Relaxed surfaces of MnPt3Co4 (R-3m)

Miller indices refer to the conventional cell with roughly a = 5.3 Å, c = 25.4 Å. A slab's termination, or an adsorbate's site, needn't be the most stable one. Unless it was free, the lattice is the bulk crystal's, which may come from another functional.

A (0001) slab (16 Co, 4 Mn and 12 Pt atoms, net moment 50.4 μB), relaxed in r2SCAN:
32
Lattice="5.3253 0 0 -2.6626 4.6118 0 0 0 29.1753" pbc="T T F"
Mn 0 0 7.093
Pt 2.663 0 7.216
Pt -1.331 2.306 7.216
Pt 1.331 2.306 7.216
Co 0 3.075 9.282
Co 1.349 0.779 9.358
Co 3.976 0.779 9.358
Co 2.663 3.054 9.358
Co 0 1.583 11.223
Co -1.292 3.82 11.223
Co 1.292 3.82 11.223
Co 2.663 1.537 11.276
Mn 0 0 13.446
Pt 2.663 0 13.385
Pt 1.332 2.306 13.385
Pt 3.994 2.306 13.385
Mn 0 3.075 15.729
Pt 1.332 0.769 15.79
Pt 3.994 0.769 15.79
Pt 2.663 3.074 15.79
Co 2.663 1.537 17.899
Co 0 1.492 17.953
Co -1.371 3.866 17.953
Co 1.371 3.866 17.953
Co 2.663 0.02 19.817
Co 1.349 2.296 19.817
Co 3.976 2.296 19.817
Co 0 0 19.893
Pt 1.331 0.769 21.96
Pt 3.994 0.769 21.96
Pt 2.663 3.075 21.96
Mn 0 3.075 22.082
